Relaxed structures: Sr5Ga5Bi

One point defect at a time was put into Sr5Ga5Bi: Bi-on-Ga antisite (12-fold site); Sr vacancy (5-fold site); Sr vacancy (14-fold site). The perfect cell has 33 atoms. Its lattice was held, and the atoms relaxed.

Sr5Ga5Bi (P-6m2), relaxed in r2SCAN:
{"group": "P-6m2", "cell": {"a": 5.791, "c": 10.564}, "sites": [["Bi", "1e", "2/3", "1/3", 0], ["Ga", "2g", 0, 0, 0.3107], ["Ga", "3k", 0.1767, 0.3534, 0.5], ["Sr", "1a", 0, 0, 0], ["Sr", "2h", "1/3", "2/3", 0.217], ["Sr", "2i", "2/3", "1/3", 0.331]]}

Sr5Ga5Bi (P-6m2), relaxed in PBEsol:
{"group": "P-6m2", "cell": {"a": 5.728, "c": 10.448}, "sites": [["Bi", "1e", "2/3", "1/3", 0], ["Ga", "2g", 0, 0, 0.3075], ["Ga", "3k", 0.176, 0.352, 0.5], ["Sr", "1a", 0, 0, 0], ["Sr", "2h", "1/3", "2/3", 0.2137], ["Sr", "2i", "2/3", "1/3", 0.3308]]}

A neutral Bi-on-Ga antisite (12-fold site) in Sr5Ga5Bi (P-6m2), 33-atom cell, relaxed in r2SCAN:
{"group": "Amm2", "cell": {"a": 10.564, "b": 17.372, "c": 10.03}, "sites": [["Bi", "2a", 0, 0, 0.9924], ["Bi", "2b", 0.5, 0, 0.5127], ["Bi", "4d", 0, 0.1648, 0.5041], ["Ga", "4c", 0.2966, 0, 0.3146], ["Ga", "4e", 0.5, 0.0799, 0.7727], ["Ga", "4e", 0.5, 0.0885, 0.235], ["Ga", "4e", 0.5, 0.1686, 0.0081], ["Ga", "4e", 0.5, 0.2444, 0.246], ["Ga", "8f", 0.3064, 0.1686, 0.8322], ["Sr", "2a", 0, 0, 0.329], ["Sr", "4c", 0.2017, 0, 0.6742], ["Sr", "4c", 0.327, 0, 0.0015], ["Sr", "4d", 0, 0.1703, 0.8358], ["Sr", "8f", 0.2142, 0.1676, 0.1643], ["Sr", "8f", 0.3284, 0.1663, 0.499]]}

A neutral Bi-on-Ga antisite (12-fold site) in Sr5Ga5Bi (P-6m2), 33-atom cell, relaxed in PBEsol:
{"group": "Amm2", "cell": {"a": 10.448, "b": 17.185, "c": 9.922}, "sites": [["Bi", "2a", 0, 0, 0.9948], ["Bi", "2b", 0.5, 0, 0.5117], ["Bi", "4d", 0, 0.1648, 0.5041], ["Ga", "4c", 0.2947, 0, 0.3148], ["Ga", "4e", 0.5, 0.0807, 0.7707], ["Ga", "4e", 0.5, 0.0883, 0.2356], ["Ga", "4e", 0.5, 0.1691, 0.0077], ["Ga", "4e", 0.5, 0.245, 0.2466], ["Ga", "8f", 0.303, 0.1685, 0.8324], ["Sr", "2a", 0, 0, 0.3305], ["Sr", "4c", 0.2005, 0, 0.6732], ["Sr", "4c", 0.3271, 0, 0.0004], ["Sr", "4d", 0, 0.1698, 0.836], ["Sr", "8f", 0.2111, 0.1674, 0.1647], ["Sr", "8f", 0.3279, 0.1667, 0.4991]]}

A neutral Sr vacancy (5-fold site) in Sr5Ga5Bi (P-6m2), 33-atom cell, relaxed in r2SCAN:
{"group": "P-62m", "cell": {"a": 10.03, "c": 10.564}, "sites": [["Bi", "3f", 0, 0.3245, 0], ["Ga", "2e", 0, 0, 0.3242], ["Ga", "3g", 0, 0.8142, 0.5], ["Ga", "4h", "1/3", "2/3", 0.3084], ["Ga", "6k", 0.159, 0.668, 0.5], ["Sr", "2c", "1/3", "2/3", 0], ["Sr", "6i", 0, 0.345, 0.3308], ["Sr", "6i", 0, 0.694, 0.1989]]}

A neutral Sr vacancy (5-fold site) in Sr5Ga5Bi (P-6m2), 33-atom cell, relaxed in PBEsol:
{"group": "P-62m", "cell": {"a": 9.922, "c": 10.448}, "sites": [["Bi", "3f", 0, 0.3245, 0], ["Ga", "2e", 0, 0, 0.3147], ["Ga", "3g", 0, 0.819, 0.5], ["Ga", "4h", "1/3", "2/3", 0.3061], ["Ga", "6k", 0.1589, 0.6684, 0.5], ["Sr", "2c", "1/3", "2/3", 0], ["Sr", "6i", 0, 0.3432, 0.3307], ["Sr", "6i", 0, 0.6893, 0.1983]]}

A neutral Sr vacancy (14-fold site) in Sr5Ga5Bi (P-6m2), 33-atom cell, relaxed in r2SCAN:
{"group": "P31m", "cell": {"a": 10.03, "c": 10.564}, "sites": [["Bi", "1a", 0, 0, 0.9838], ["Bi", "2b", "1/3", "2/3", 0.9949], ["Ga", "3c", 0, 0.4876, 0.5013], ["Ga", "3c", 0, 0.6627, 0.3173], ["Ga", "3c", 0, 0.6644, 0.6906], ["Ga", "6d", 0.1658, 0.3466, 0.5032], ["Sr", "1a", 0, 0, 0.6027], ["Sr", "2b", "1/3", "2/3", 0.32], ["Sr", "2b", "1/3", "2/3", 0.6736], ["Sr", "3c", 0, 0.2646, 0.2299], ["Sr", "3c", 0, 0.3138, 0.7868], ["Sr", "3c", 0, 0.6532, 0.0028]]}

A neutral Sr vacancy (14-fold site) in Sr5Ga5Bi (P-6m2), 33-atom cell, relaxed in PBEsol:
{"group": "P31m", "cell": {"a": 9.922, "c": 10.448}, "sites": [["Bi", "1a", 0, 0, 0.9821], ["Bi", "2b", "1/3", "2/3", 0.9939], ["Ga", "3c", 0, 0.4874, 0.5012], ["Ga", "3c", 0, 0.6605, 0.3129], ["Ga", "3c", 0, 0.6644, 0.6938], ["Ga", "6d", 0.1651, 0.3427, 0.5026], ["Sr", "1a", 0, 0, 0.6193], ["Sr", "2b", "1/3", "2/3", 0.3201], ["Sr", "2b", "1/3", "2/3", 0.6718], ["Sr", "3c", 0, 0.268, 0.2267], ["Sr", "3c", 0, 0.3196, 0.7898], ["Sr", "3c", 0, 0.6546, 0.0025]]}
